Relaxed structures: C2/m CuAl(001) on Fm-3m Au(111)

5 cells of CuAl(001) on 16 of Au(111), with [150] along [10-1]; the film is strained by −0.8% and −2.5% in the plane and +1.6% along its normal. The learned potential PET-MAD placed the film on the substrate, for up to three pairs of terminations. DFT then relaxed up to 6 Å on each side of the interface, with the rest of the substrate held and the rest of the film rigid, and the same atoms of each slab alone.

The interface (75 Al, 80 Au and 75 Cu atoms), relaxed in r2SCAN+rVV10:
230
Lattice="11.6294 0 0 -5.8147 10.0714 0 0 0 40.32" pbc="T T F"
Au 0.001 1.676 6.647
Au 2.909 1.676 6.647
Au 5.816 1.676 6.647
Au 8.724 1.676 6.647
Au -1.452 4.194 6.647
Au 1.455 4.194 6.647
Au 4.362 4.194 6.647
Au 7.27 4.194 6.647
Au -2.906 6.712 6.647
Au 0.001 6.712 6.647
Au 2.909 6.712 6.647
Au 5.816 6.712 6.647
Au -4.359 9.229 6.647
Au -1.452 9.229 6.647
Au 1.455 9.229 6.647
Au 4.362 9.229 6.647
Au 1.454 2.514 9.075
Au 4.361 2.514 9.075
Au 7.269 2.514 9.075
Au 10.176 2.514 9.075
Au 0 5.032 9.075
Au 2.907 5.032 9.075
Au 5.815 5.032 9.075
Au 8.722 5.032 9.075
Au -1.454 7.55 9.075
Au 1.454 7.55 9.075
Au 4.361 7.55 9.075
Au 7.269 7.55 9.075
Au -2.907 10.067 9.075
Au 0 10.067 9.075
Au 2.908 10.067 9.075
Au 5.815 10.067 9.075
Au 1.454 0.839 11.446
Au 4.361 0.839 11.446
Au 7.268 0.839 11.446
Au 10.176 0.839 11.446
Au 0 3.357 11.446
Au 2.907 3.357 11.446
Au 5.815 3.357 11.446
Au 8.722 3.357 11.446
Au -1.454 5.875 11.446
Au 1.454 5.875 11.446
Au 4.361 5.875 11.446
Au 7.268 5.875 11.446
Au -2.907 8.393 11.446
Au 0 8.393 11.446
Au 2.907 8.393 11.446
Au 5.815 8.393 11.446
Au 4.539 4.195 13.743
Au 4.297 9.197 13.74
Au 0.049 1.623 13.822
Au 2.996 1.705 13.784
Au 1.542 4.123 13.755
Au 2.877 6.643 13.767
Au -0.089 6.681 13.805
Au 5.805 6.767 13.776
Au 1.405 9.242 13.751
Au -1.463 9.324 13.815
Au 5.904 1.691 13.885
Au 8.783 1.671 13.889
Au -1.343 4.116 13.866
Au 7.436 4.23 13.902
Au -2.939 6.827 13.876
Au -4.371 9.29 13.911
Au 1.384 7.553 16.001
Au 3.204 4.092 16.086
Au 7.95 0.161 16.241
Au 5.951 3.413 16.19
Au 0.472 4.872 16.155
Au -2.184 5.382 16.216
Au 6.792 6.146 16.242
Au 4.168 6.89 16.198
Au -1.385 8.103 16.257
Au 4.945 9.533 16.31
Au 2.461 1.356 16.404
Au 5.187 0.724 16.474
Au -0.294 2.264 16.455
Au 8.62 2.782 16.497
Au -4.05 8.777 16.598
Cu 4.185 2.593 18.024
Cu 5.011 5.088 17.982
Cu 3.076 8.543 18.021
Cu 0.465 8.989 17.987
Cu 0.685 0.528 18.129
Cu 9.695 0.986 18.087
Cu 1.578 3.178 18.055
Cu 7.63 4.551 18.081
Au 2.274 5.874 18.082
Cu -0.451 6.487 18.056
Cu -3.022 6.972 18.091
Al 5.189 0.808 19.251
Al 8.621 2.813 19.318
Al -4.087 8.867 19.32
Al -0.264 2.223 19.437
Al 7.887 0.103 19.468
Al 0.438 4.855 19.549
Al 6.701 6.191 19.471
Al 4.104 6.937 19.489
Al -1.377 8.181 19.458
Al 3.312 4.088 19.644
Al 2.483 1.444 19.666
Al 5.974 3.472 19.696
Al 4.856 9.515 19.74
Al -2.191 5.424 19.758
Al 1.31 7.535 19.845
Cu 9.543 1.302 21.037
Cu 6.983 1.688 21.008
Cu -3.231 7.344 21.048
Cu -2.292 9.759 20.997
Cu 1.421 3.293 21.111
Cu -1.165 3.674 21.084
Cu 4.911 5.33 21.139
Cu 2.364 5.708 21.133
Cu 5.877 7.745 21.07
Cu 0.227 9.393 21.082
Al 4.932 1.252 22.385
Cu 2.472 1.474 22.395
Al 0 1.712 22.403
Al 8.411 3.253 22.391
Cu 5.965 3.493 22.4
Al 0.268 5.293 22.412
Cu -2.188 5.516 22.407
Al 6.996 5.746 22.412
Al 3.77 7.321 22.409
Cu 1.302 7.544 22.417
Al -1.168 7.775 22.396
Al -4.352 9.31 22.386
Cu 4.799 9.554 22.397
Al 2.328 9.798 22.394
Al 3.504 3.715 22.462
Cu 7.028 1.659 23.71
Cu -1.113 3.674 23.71
Cu 2.376 5.688 23.71
Cu 5.865 7.702 23.71
Cu -2.276 9.716 23.71
Cu 9.564 1.281 23.769
Cu 1.423 3.296 23.769
Cu 4.912 5.31 23.769
Cu -3.228 7.324 23.769
Cu 0.26 9.338 23.769
Al 2.447 1.542 25.049
Al 5.936 3.556 25.049
Al -2.204 5.57 25.049
Al 1.284 7.584 25.049
Al 4.773 9.599 25.049
Al 5.166 0.849 25.261
Al 8.655 2.863 25.261
Al 0.514 4.877 25.261
Al 4.003 6.891 25.261
Al -4.138 8.906 25.261
Al 7.883 0.156 25.474
Al -0.257 2.17 25.474
Al 3.231 4.184 25.474
Al 6.72 6.199 25.474
Al -1.42 8.213 25.474
Cu 3.305 0.037 26.813
Cu 0.769 0.416 26.752
Cu 6.794 2.051 26.813
Cu 4.258 2.43 26.752
Cu -1.346 4.066 26.813
Cu 7.747 4.444 26.752
Cu 2.142 6.08 26.813
Cu -0.394 6.459 26.752
Cu 5.631 8.094 26.813
Cu 3.095 8.473 26.752
Cu 7.862 0.208 28.111
Al 5.408 0.43 28.13
Al 2.174 2.002 28.093
Cu -0.278 2.223 28.111
Al 8.897 2.445 28.13
Al 5.663 4.017 28.093
Cu 3.211 4.237 28.111
Al 0.756 4.459 28.13
Al -2.478 6.031 28.093
Cu 6.699 6.251 28.111
Al 4.245 6.473 28.13
Al 1.011 8.045 28.093
Cu -1.441 8.265 28.111
Al -3.896 8.488 28.13
Al 4.5 10.059 28.093
Cu 3.317 0.022 29.431
Cu 0.787 0.374 29.41
Cu 6.806 2.036 29.431
Cu 4.276 2.389 29.41
Cu -1.335 4.05 29.431
Cu 7.765 4.403 29.41
Cu 2.154 6.065 29.431
Cu -0.376 6.417 29.41
Cu 5.643 8.079 29.431
Cu 3.113 8.431 29.41
Al 7.828 0.26 30.687
Al -0.313 2.274 30.687
Al 3.176 4.288 30.687
Al 6.665 6.302 30.687
Al -1.476 8.317 30.687
Al 2.402 1.603 30.927
Al 5.891 3.617 30.927
Al -2.249 5.631 30.927
Al 1.239 7.646 30.927
Al 4.728 9.66 30.927
Al 5.129 0.91 31.172
Al 8.617 2.924 31.172
Al 0.477 4.939 31.172
Al 3.966 6.953 31.172
Al -4.175 8.967 31.172
Cu 0.521 0.831 32.517
Cu 9.646 1.14 32.477
Cu 4.01 2.845 32.517
Cu 1.505 3.154 32.477
Cu 7.499 4.86 32.517
Cu 4.994 5.168 32.477
Cu -0.642 6.874 32.517
Cu -3.147 7.183 32.477
Cu 2.847 8.888 32.517
Cu 0.342 9.197 32.477
Al 7.509 0.811 33.593
Al -0.632 2.825 33.593
Al 2.857 4.839 33.593
Al 6.346 6.853 33.593
Al -1.795 8.868 33.593
Cu 5.081 0.988 33.708
Al 2.639 1.188 33.712
Cu 8.57 3.002 33.708
Al 6.128 3.202 33.712
Cu 0.43 5.016 33.708
Al -2.012 5.217 33.712
Cu 3.918 7.03 33.708
Al 1.476 7.231 33.712
Cu -4.222 9.045 33.708
Al 4.965 9.245 33.712

The strained slab of C2/m CuAl(001) alone (75 Al and 75 Cu atoms), relaxed in r2SCAN+rVV10:
150
Lattice="11.6294 0 0 -5.8147 10.0714 0 0 0 28.8" pbc="T T F"
Cu 9.758 0.946 6.603
Cu 1.618 2.96 6.603
Cu 5.106 4.974 6.603
Cu -3.034 6.988 6.603
Cu 0.455 9.003 6.603
Cu 0.656 0.588 6.654
Cu 4.145 2.602 6.654
Cu 7.634 4.616 6.654
Cu -0.507 6.631 6.654
Cu 2.982 8.645 6.654
Al 5.18 0.817 7.826
Al 8.668 2.831 7.826
Al 0.528 4.846 7.826
Al 4.017 6.86 7.826
Al -4.124 8.874 7.826
Al 7.812 0.286 7.86
Al -0.329 2.3 7.86
Al 3.16 4.314 7.86
Al 6.649 6.329 7.86
Al -1.492 8.343 7.86
Al 2.519 1.394 8.172
Al 6.008 3.409 8.172
Al -2.132 5.423 8.172
Al 1.357 7.437 8.172
Al 4.845 9.451 8.172
Cu 9.559 1.294 9.558
Cu 7.007 1.681 9.573
Cu 1.418 3.308 9.558
Cu -1.134 3.695 9.573
Cu 4.907 5.322 9.558
Cu 2.355 5.71 9.573
Cu -3.234 7.337 9.558
Cu 5.844 7.724 9.573
Cu 0.255 9.351 9.558
Cu -2.297 9.738 9.573
Al 4.924 1.266 10.835
Al 8.413 3.28 10.835
Al 0.272 5.295 10.835
Al 3.761 7.309 10.835
Al -4.379 9.323 10.835
Cu 2.464 1.494 10.87
Al 0.008 1.715 10.854
Cu 5.953 3.508 10.87
Al 3.497 3.73 10.854
Cu -2.188 5.523 10.87
Al 6.986 5.744 10.854
Cu 1.301 7.537 10.87
Al -1.155 7.758 10.854
Cu 4.79 9.551 10.87
Al 2.334 9.773 10.854
Cu 9.558 1.288 12.219
Cu 7.022 1.666 12.16
Cu 1.418 3.303 12.219
Cu -1.118 3.681 12.16
Cu 4.907 5.317 12.219
Cu 2.37 5.695 12.16
Cu -3.234 7.331 12.219
Cu 5.859 7.709 12.16
Cu 0.255 9.345 12.219
Cu -2.281 9.723 12.16
Al 2.442 1.548 13.499
Al 5.931 3.563 13.499
Al -2.21 5.577 13.499
Al 1.279 7.591 13.499
Al 4.768 9.605 13.499
Al 5.16 0.856 13.711
Al 8.649 2.87 13.711
Al 0.508 4.884 13.711
Al 3.997 6.898 13.711
Al -4.143 8.912 13.711
Al 7.878 0.163 13.924
Al -0.263 2.177 13.924
Al 3.226 4.191 13.924
Al 6.715 6.205 13.924
Al -1.426 8.22 13.924
Cu 0.763 0.423 15.202
Cu 4.252 2.437 15.202
Cu 7.741 4.451 15.202
Cu -0.4 6.466 15.202
Cu 3.089 8.48 15.202
Cu 3.3 0.044 15.263
Cu 6.789 2.058 15.263
Cu -1.352 4.073 15.263
Cu 2.137 6.087 15.263
Cu 5.626 8.101 15.263
Al 2.169 2.009 16.543
Al 5.657 4.024 16.543
Al -2.483 6.038 16.543
Al 1.006 8.052 16.543
Al 4.494 10.066 16.543
Cu 7.857 0.215 16.561
Al 5.402 0.437 16.58
Cu -0.284 2.229 16.561
Al 8.891 2.452 16.58
Cu 3.205 4.244 16.561
Al 0.75 4.466 16.58
Cu 6.694 6.258 16.561
Al 4.239 6.48 16.58
Cu -1.447 8.272 16.561
Al -3.901 8.494 16.58
Cu 3.312 0.029 17.881
Cu 0.782 0.381 17.86
Cu 6.8 2.043 17.881
Cu 4.271 2.395 17.86
Cu -1.34 4.057 17.881
Cu 7.759 4.41 17.86
Cu 2.149 6.072 17.881
Cu -0.381 6.424 17.86
Cu 5.637 8.086 17.881
Cu 3.108 8.438 17.86
Al 7.822 0.266 19.137
Al -0.318 2.281 19.137
Al 3.171 4.295 19.137
Al 6.659 6.309 19.137
Al -1.481 8.323 19.137
Al 2.397 1.61 19.377
Al 5.886 3.624 19.377
Al -2.255 5.638 19.377
Al 1.234 7.652 19.377
Al 4.723 9.667 19.377
Al 5.123 0.917 19.622
Al 8.612 2.931 19.622
Al 0.471 4.946 19.622
Al 3.96 6.96 19.622
Al -4.181 8.974 19.622
Cu 9.64 1.147 20.927
Cu 1.499 3.161 20.927
Cu 4.988 5.175 20.927
Cu -3.152 7.19 20.927
Cu 0.336 9.204 20.927
Cu 0.516 0.838 20.967
Cu 4.005 2.852 20.967
Cu 7.493 4.867 20.967
Cu -0.647 6.881 20.967
Cu 2.842 8.895 20.967
Al 7.503 0.818 22.043
Al -0.637 2.832 22.043
Al 2.852 4.846 22.043
Al 6.34 6.86 22.043
Al -1.8 8.875 22.043
Cu 5.076 0.995 22.158
Al 2.634 1.195 22.162
Cu 8.565 3.009 22.158
Al 6.123 3.209 22.162
Cu 0.424 5.023 22.158
Al -2.018 5.223 22.162
Cu 3.913 7.037 22.158
Al 1.471 7.238 22.162
Cu -4.228 9.052 22.158
Al 4.96 9.252 22.162

The interface (75 Al, 80 Au and 75 Cu atoms), relaxed in r2SCAN+rVV10:
230
Lattice="11.6294 0 0 -5.8147 10.0714 0 0 0 40.96" pbc="T T F"
Au 0.001 1.676 6.794
Au 2.909 1.676 6.794
Au 5.816 1.676 6.794
Au 8.724 1.676 6.794
Au -1.452 4.194 6.794
Au 1.455 4.194 6.794
Au 4.362 4.194 6.794
Au 7.27 4.194 6.794
Au -2.906 6.712 6.794
Au 0.001 6.712 6.794
Au 2.909 6.712 6.794
Au 5.816 6.712 6.794
Au -4.359 9.229 6.794
Au -1.452 9.229 6.794
Au 1.455 9.229 6.794
Au 4.362 9.229 6.794
Au 1.454 2.514 9.222
Au 4.361 2.514 9.222
Au 7.269 2.514 9.222
Au 10.176 2.514 9.222
Au 0 5.032 9.222
Au 2.907 5.032 9.222
Au 5.815 5.032 9.222
Au 8.722 5.032 9.222
Au -1.454 7.55 9.222
Au 1.454 7.55 9.222
Au 4.361 7.55 9.222
Au 7.269 7.55 9.222
Au -2.907 10.067 9.222
Au 0 10.067 9.222
Au 2.908 10.067 9.222
Au 5.815 10.067 9.222
Au 1.454 0.839 11.593
Au 4.361 0.839 11.593
Au 7.268 0.839 11.593
Au 10.176 0.839 11.593
Au 0 3.357 11.593
Au 2.907 3.357 11.593
Au 5.815 3.357 11.593
Au 8.722 3.357 11.593
Au -1.454 5.875 11.593
Au 1.454 5.875 11.593
Au 4.361 5.875 11.593
Au 7.268 5.875 11.593
Au -2.907 8.393 11.593
Au 0 8.393 11.593
Au 2.907 8.393 11.593
Au 5.815 8.393 11.593
Au 8.807 1.718 13.886
Au 7.231 4.202 13.944
Au -2.971 6.698 13.917
Au 0.005 6.715 13.932
Au -4.38 9.195 13.925
Au -1.443 9.234 13.876
Au 1.511 9.24 13.89
Au 4.399 9.208 13.926
Au 0.065 1.698 13.963
Au 2.928 1.707 14.007
Au 5.806 1.694 13.979
Au -1.42 4.227 13.957
Au 5.759 6.647 13.994
Au 2.907 6.681 13.956
Au 1.469 4.178 14.057
Au 4.344 4.157 14.069
Au 8.883 0.123 16.246
Au 7.453 2.482 16.231
Au -1.587 7.521 16.24
Au 0.096 9.931 16.224
Au -2.91 9.961 16.229
Au 0.086 0.076 16.356
Au -1.173 2.674 16.384
Au 8.69 5.019 16.355
Au 2.912 5.113 16.445
Au 0.034 5.234 16.442
Au 7.095 7.447 16.383
Au 1.48 7.644 16.355
Au 4.288 7.64 16.405
Au 1.824 2.494 16.62
Au 5.74 4.77 16.591
Au 4.644 2.161 16.932
Al 7.251 5.828 18.447
Al 0.124 1.698 18.454
Al 3.631 3.852 18.545
Al -1.46 4.453 18.459
Al 2.096 6.509 18.541
Al 5.651 8.57 18.455
Al 3.288 0.481 18.625
Cu 9.201 2.079 18.625
Al 6.746 2.458 18.631
Cu 1.095 4.137 18.618
Cu 4.644 6.193 18.607
Al -0.938 7.929 18.579
Cu -3.435 8.233 18.633
Al 2.395 9.842 18.587
Cu 5.776 0.145 18.798
Cu 10.317 0.29 19.914
Cu 2.141 2.338 19.902
Cu 8.226 3.971 19.942
Cu 5.694 4.387 19.891
Cu 0.058 5.958 19.897
Cu -2.441 6.358 19.906
Cu 3.596 7.999 19.902
Cu -4.578 10.009 19.948
Cu 4.712 1.992 19.977
Cu 1.037 8.345 19.966
Al 5.734 0.215 21.249
Al 9.215 2.187 21.174
Al 1.072 4.223 21.19
Al 4.592 6.25 21.183
Al -3.536 8.256 21.179
Al 0.306 1.53 21.407
Al 3.795 3.569 21.412
Al 7.303 5.574 21.401
Al -0.825 7.526 21.442
Al 2.676 9.542 21.446
Al 6.536 2.867 21.649
Al -1.609 4.827 21.63
Al 1.912 6.834 21.637
Al 5.405 8.875 21.635
Al 3.038 0.842 21.651
Cu 7.552 1.085 22.907
Cu -0.594 3.091 22.925
Cu 2.901 5.106 22.936
Cu 6.396 7.124 22.927
Cu -1.755 9.138 22.91
Cu 10.099 0.708 22.961
Cu 1.948 2.728 22.966
Cu 5.446 4.75 22.966
Cu -2.695 6.749 22.96
Cu 0.801 8.751 22.952
Al 5.47 0.664 24.257
Cu 3.018 0.884 24.275
Al 0.563 1.106 24.293
Al 8.959 2.678 24.257
Cu 6.506 2.898 24.275
Al 4.052 3.12 24.293
Al 0.818 4.692 24.257
Cu -1.634 4.912 24.275
Al 7.54 5.134 24.293
Al 4.307 6.706 24.257
Cu 1.855 6.926 24.275
Al -0.6 7.149 24.293
Al -3.834 8.721 24.257
Cu 5.343 8.941 24.275
Al 2.889 9.163 24.293
Cu 10.11 0.677 25.633
Cu 7.573 1.056 25.574
Cu 1.969 2.692 25.633
Cu -0.567 3.07 25.574
Cu 5.458 4.706 25.633
Cu 2.921 5.084 25.574
Cu -2.683 6.72 25.633
Cu 6.41 7.098 25.574
Cu 0.806 8.734 25.633
Cu -1.73 9.113 25.574
Al 2.993 0.938 26.914
Al 6.482 2.952 26.914
Al -1.659 4.966 26.914
Al 1.83 6.98 26.914
Al 5.319 8.995 26.914
Al 5.711 0.245 27.125
Al 9.2 2.259 27.125
Al 1.06 4.273 27.125
Al 4.548 6.287 27.125
Al -3.592 8.302 27.125
Al 0.288 1.566 27.339
Al 3.777 3.58 27.339
Al 7.266 5.595 27.339
Al -0.875 7.609 27.339
Al 2.614 9.623 27.339
Cu 4.803 1.826 28.616
Cu 8.292 3.841 28.616
Cu 0.151 5.855 28.616
Cu 3.64 7.869 28.616
Cu -4.5 9.883 28.616
Cu 7.34 1.448 28.677
Cu -0.801 3.462 28.677
Cu 2.688 5.476 28.677
Cu 6.177 7.49 28.677
Cu -1.964 9.505 28.677
Al 2.711 1.415 29.948
Al 6.2 3.429 29.948
Al -1.941 5.444 29.948
Al 1.548 7.458 29.948
Al 5.037 9.472 29.948
Cu 0.265 1.62 29.955
Al 9.447 1.831 29.988
Cu 3.754 3.634 29.955
Al 1.306 3.845 29.988
Cu 7.242 5.648 29.955
Al 4.795 5.859 29.988
Cu -0.898 7.663 29.955
Al -3.345 7.874 29.988
Cu 2.591 9.677 29.955
Al 0.143 9.888 29.988
Cu 7.346 1.442 31.241
Cu 4.809 1.806 31.25
Cu -0.795 3.456 31.241
Cu 8.298 3.82 31.25
Cu 2.694 5.47 31.241
Cu 0.157 5.835 31.25
Cu 6.183 7.485 31.241
Cu 3.646 7.849 31.25
Cu -1.958 9.499 31.241
Cu -4.495 9.863 31.25
Al 0.21 1.705 32.602
Al 3.699 3.719 32.602
Al 7.188 5.734 32.602
Al -0.953 7.748 32.602
Al 2.536 9.762 32.602
Al 3.03 0.855 32.916
Al 6.519 2.869 32.916
Al -1.621 4.883 32.916
Al 1.867 6.898 32.916
Al 5.356 8.912 32.916
Al 5.684 0.283 32.978
Al 9.173 2.298 32.978
Al 1.032 4.312 32.978
Al 4.521 6.326 32.978
Al -3.62 8.341 32.978
Cu 1.11 0.151 34.193
Cu 10.194 0.53 34.158
Cu 4.599 2.165 34.193
Cu 2.053 2.544 34.158
Cu 8.088 4.179 34.193
Cu 5.542 4.559 34.158
Cu -0.053 6.194 34.193
Cu -2.599 6.573 34.158
Cu 3.436 8.208 34.193
Cu 0.89 8.587 34.158

The strained slab of C2/m CuAl(001) alone (75 Al and 75 Cu atoms), relaxed in r2SCAN+rVV10:
150
Lattice="11.6294 0 0 -5.8147 10.0714 0 0 0 28.8" pbc="T T F"
Cu 5.786 0.119 6.638
Al 0.089 1.933 6.635
Cu 9.275 2.133 6.638
Al 3.578 3.947 6.634
Cu 1.134 4.147 6.638
Al 7.067 5.962 6.634
Cu 4.623 6.161 6.638
Al -1.075 7.976 6.635
Cu -3.518 8.176 6.638
Al 2.415 9.99 6.634
Al 3.358 0.295 6.774
Al 6.847 2.309 6.774
Al -1.293 4.324 6.774
Al 2.196 6.338 6.774
Al 5.684 8.352 6.774
Cu 10.34 0.286 7.799
Cu 2.2 2.3 7.799
Cu 5.689 4.314 7.799
Cu -2.452 6.329 7.8
Cu 1.037 8.343 7.798
Cu 4.714 1.978 7.854
Cu 8.203 3.993 7.853
Cu 0.062 6.007 7.853
Cu 3.551 8.021 7.853
Cu -4.59 10.035 7.853
Al 5.736 0.199 9.166
Al 9.225 2.214 9.167
Al 1.084 4.229 9.167
Al 4.574 6.243 9.167
Al -3.567 8.257 9.167
Al 0.317 1.53 9.398
Al 3.805 3.544 9.398
Al 7.294 5.558 9.398
Al -0.846 7.572 9.398
Al 2.642 9.587 9.398
Al 3.035 0.848 9.637
Al 6.523 2.862 9.637
Al -1.617 4.876 9.637
Al 1.872 6.891 9.636
Al 5.361 8.905 9.637
Cu 10.085 0.728 10.941
Cu 7.542 1.094 10.903
Cu 1.944 2.742 10.941
Cu -0.598 3.108 10.904
Cu 5.433 4.756 10.942
Cu 2.89 5.122 10.904
Cu -2.707 6.77 10.941
Cu 6.379 7.137 10.904
Cu 0.781 8.785 10.942
Cu -1.761 9.151 10.903
Al 5.46 0.677 12.224
Cu 3.008 0.898 12.242
Al 8.949 2.692 12.224
Cu 6.497 2.912 12.242
Al 0.808 4.706 12.224
Cu -1.644 4.926 12.242
Al 4.297 6.72 12.224
Cu 1.845 6.94 12.242
Al -3.843 8.735 12.224
Cu 5.334 8.955 12.242
Al 0.553 1.12 12.261
Al 4.042 3.134 12.261
Al 7.531 5.148 12.261
Al -0.61 7.162 12.261
Al 2.879 9.177 12.261
Cu 7.564 1.069 13.542
Cu -0.577 3.083 13.542
Cu 2.912 5.098 13.542
Cu 6.401 7.112 13.542
Cu -1.74 9.126 13.542
Cu 10.1 0.691 13.601
Cu 1.959 2.705 13.601
Cu 5.448 4.72 13.601
Cu -2.693 6.734 13.601
Cu 0.796 8.748 13.601
Al 2.983 0.951 14.882
Al 6.472 2.966 14.882
Al -1.668 4.98 14.882
Al 1.82 6.994 14.882
Al 5.309 9.008 14.882
Al 5.702 0.258 15.093
Al 9.191 2.273 15.093
Al 1.05 4.287 15.093
Al 4.539 6.301 15.093
Al -3.602 8.316 15.093
Al 0.278 1.58 15.306
Al 3.767 3.594 15.306
Al 7.256 5.608 15.306
Al -0.884 7.623 15.306
Al 2.604 9.637 15.306
Cu 7.33 1.461 16.645
Cu 4.794 1.84 16.584
Cu -0.81 3.476 16.645
Cu 8.282 3.854 16.584
Cu 2.678 5.49 16.645
Cu 0.142 5.869 16.584
Cu 6.167 7.504 16.645
Cu 3.631 7.883 16.584
Cu -1.973 9.518 16.645
Cu -4.51 9.897 16.584
Al 2.701 1.429 17.916
Cu 0.255 1.633 17.923
Al 6.19 3.443 17.916
Cu 3.744 3.648 17.923
Al -1.95 5.457 17.916
Cu 7.233 5.662 17.923
Al 1.538 7.472 17.916
Cu -0.908 7.676 17.923
Al 5.027 9.486 17.916
Cu 2.581 9.691 17.923
Al 9.437 1.845 17.956
Al 1.297 3.859 17.956
Al 4.786 5.873 17.956
Al -3.355 7.888 17.956
Al 0.134 9.902 17.956
Cu 7.336 1.456 19.209
Cu 4.799 1.82 19.218
Cu -0.804 3.47 19.209
Cu 8.288 3.834 19.218
Cu 2.685 5.484 19.209
Cu 0.147 5.849 19.218
Cu 6.173 7.498 19.209
Cu 3.636 7.863 19.218
Cu -1.967 9.513 19.209
Cu -4.504 9.877 19.218
Al 0.2 1.719 20.57
Al 3.689 3.733 20.57
Al 7.178 5.747 20.57
Al -0.963 7.762 20.57
Al 2.526 9.776 20.57
Al 5.674 0.297 20.946
Al 3.021 0.869 20.884
Al 9.163 2.312 20.946
Al 6.51 2.883 20.884
Al 1.022 4.326 20.946
Al -1.631 4.897 20.884
Al 4.511 6.34 20.946
Al 1.858 6.911 20.884
Al -3.629 8.354 20.946
Al 5.347 8.926 20.884
Cu 10.184 0.544 22.126
Cu 2.044 2.558 22.126
Cu 5.532 4.572 22.126
Cu -2.608 6.587 22.126
Cu 0.881 8.601 22.126
Cu 1.1 0.165 22.161
Cu 4.589 2.179 22.161
Cu 8.078 4.193 22.161
Cu -0.062 6.208 22.161
Cu 3.426 8.222 22.161
